Relaxed structures: amorphous SiO2/HfO2 with an oxide layer of 75% Ga and 25% Ce

Each slab has the added oxide between SiO2 below and HfO2 above. Learned potentials melted, quenched and relaxed it. DFT then relaxed only its middle, for up to 12 steps.

A slab (Ce2Ga6Hf24O109Si24), relaxed in r2SCAN:
165
Lattice="10.5 0 0 0 10.5 0 0 0 29" pbc="T T F"
O 0.847 8.879 5.192
O 0.932 1.259 5.408
O 0.265 6.257 5.519
O 2.784 7.264 5.534
Si 1.23 7.497 5.962
Si 0.783 10.255 6.043
O 1.045 3.868 6.113
O 5.348 8.243 6.144
O 8.918 4.305 6.181
O 4.71 5.647 6.272
Si 10.377 4.962 6.426
Si 4.135 7.156 6.391
Si 1.398 2.364 6.537
O 9.794 10.191 6.639
O 8.168 1.87 6.763
O 2.973 2.084 6.838
O 4.761 0.127 6.928
O 6.418 3.913 6.959
Si 7.937 3.423 7.136
O 7.31 9.97 7.144
O 2.071 10.156 7.061
Si 5.804 9.42 7.212
Si 8.584 0.428 7.386
Si 3.33 0.616 7.468
Si 5.347 4.935 7.588
O 1.03 7.616 7.592
O 0.608 2.029 7.918
O 3.703 7.353 7.95
O 10.328 5.417 7.988
O 4.253 4.157 8.497
O 5.888 6.121 8.61
O 8.192 3.64 8.709
O 5.713 8.797 8.716
Si 0.256 6.779 8.757
O 9.165 0.664 8.908
Si 4.938 7.411 9.006
O 3.46 0.611 9.075
Si 10.446 1.581 9.324
O 9.508 7.556 9.408
O 1.217 6.361 9.956
O 2.64 2.795 10.116
Si 3.823 3.889 10.068
O 1.046 0.756 10.176
O 10.048 2.883 10.19
Si 8.7 3.782 10.237
Si 2.606 1.187 10.306
O 4.732 7.381 10.607
O 8.761 5.361 10.654
Si 8.77 6.997 10.743
O 7.345 7.741 10.769
O 5.075 3.288 10.877
O 3.249 5.161 10.907
Si 1.768 5.698 11.315
O 7.862 3.04 11.415
O 3.337 0.613 11.598
Si 5.964 7.684 11.648
O 0.869 4.42 11.77
Ga 6.274 2.564 11.889
O 9.566 7.4 12.131
O 1.645 6.875 12.443
O 5.601 9.06 12.396
O 0.937 9.445 12.453
O 6.334 6.55 12.728
Ga 4.49 10.386 12.708
Si 0.483 7.953 12.859
O 1.638 2.022 13.003
O 5.988 1.199 13.11
Si 0.966 3.48 13.09
Ga 1.502 0.286 13.547
O 10.025 3.152 13.798
O 1.857 4.484 13.995
Hf 7.726 6.629 14.163
O 3.308 10.338 14.176
O 0.141 8.052 14.446
O 7.916 8.506 14.478
Si 6.746 1.114 14.64
O 9.461 5.659 14.672
O 8.279 0.575 14.809
O 0.319 0.245 15.057
O 6.741 2.659 15.124
O 6.407 5.526 15.239
O 4.352 7.783 15.244
Si 2.162 4.793 15.53
Hf 9.459 9.181 15.521
O 5.842 0.148 15.578
Ce 9.766 2.187 15.595
Ga 4.695 6.068 15.619
O 3.757 4.521 15.748
Hf 4.143 9.56 15.867
O 1.887 6.306 16.083
O 1.156 3.758 16.317
Si 9.252 5.582 16.251
O 8.264 6.888 16.413
O 8.718 4.071 16.539
Ce 6.56 3.728 17.022
O 2.825 9.886 17.349
O 8.082 1.751 17.439
O 0.11 8.651 17.385
O 8.069 9.204 17.419
O 5.094 6.153 17.475
O 10.192 5.727 17.618
O 5.428 9.07 17.64
O 0.217 1.737 17.695
O 5.459 1.84 17.654
Hf 1.337 7.041 17.874
Hf 6.85 7.365 17.92
Hf 6.827 0.262 17.966
Ga 1.367 3.644 18.15
O 2.614 2.313 18.325
O 7.287 5.422 18.306
Ga 1.689 0.597 18.358
O 2.357 5.177 18.566
O 2.978 7.543 18.97
Hf 9.497 8.989 19.136
Hf 9.3 1.933 19.196
Hf 4.167 5.736 19.195
Hf 4.106 9.147 19.244
Hf 4.297 1.958 19.267
Hf 9.03 5.321 19.359
O 8.238 7.388 19.379
O 8.238 0.189 19.472
O 8.166 3.527 19.52
O 5.022 3.864 19.515
O 0.331 0.142 19.645
O 0.185 3.762 19.593
O 3.041 0.275 19.709
O 5.592 0.26 19.672
O 0.294 7.306 19.684
O 5.489 7.372 19.703
O 4.363 2.034 21.341
O 9.61 2.033 21.338
O 4.358 5.526 21.343
O 9.608 5.526 21.345
O 4.362 9.025 21.345
O 9.61 9.023 21.343
O 1.636 2.029 21.538
O 6.887 2.028 21.533
O 1.633 5.528 21.547
O 6.885 5.527 21.54
O 1.636 9.025 21.541
O 6.886 9.026 21.538
Hf 0.524 0.278 21.825
Hf 5.774 0.278 21.827
Hf 0.521 3.777 21.83
Hf 5.77 3.777 21.826
Hf 0.521 7.277 21.833
Hf 5.771 7.275 21.827
Hf 3.108 2.028 22.925
Hf 8.358 2.028 22.922
Hf 3.107 5.526 22.93
Hf 8.356 5.526 22.928
Hf 3.107 9.026 22.928
Hf 8.356 9.026 22.926
O 4.401 0.279 23.297
O 9.65 0.28 23.292
O 4.399 3.777 23.3
O 9.65 3.776 23.302
O 4.398 7.276 23.298
O 9.648 7.277 23.303
O 1.961 0.278 23.351
O 7.211 0.279 23.351
O 1.958 3.776 23.357
O 7.208 3.776 23.351
O 1.958 7.279 23.361
O 7.208 7.278 23.354
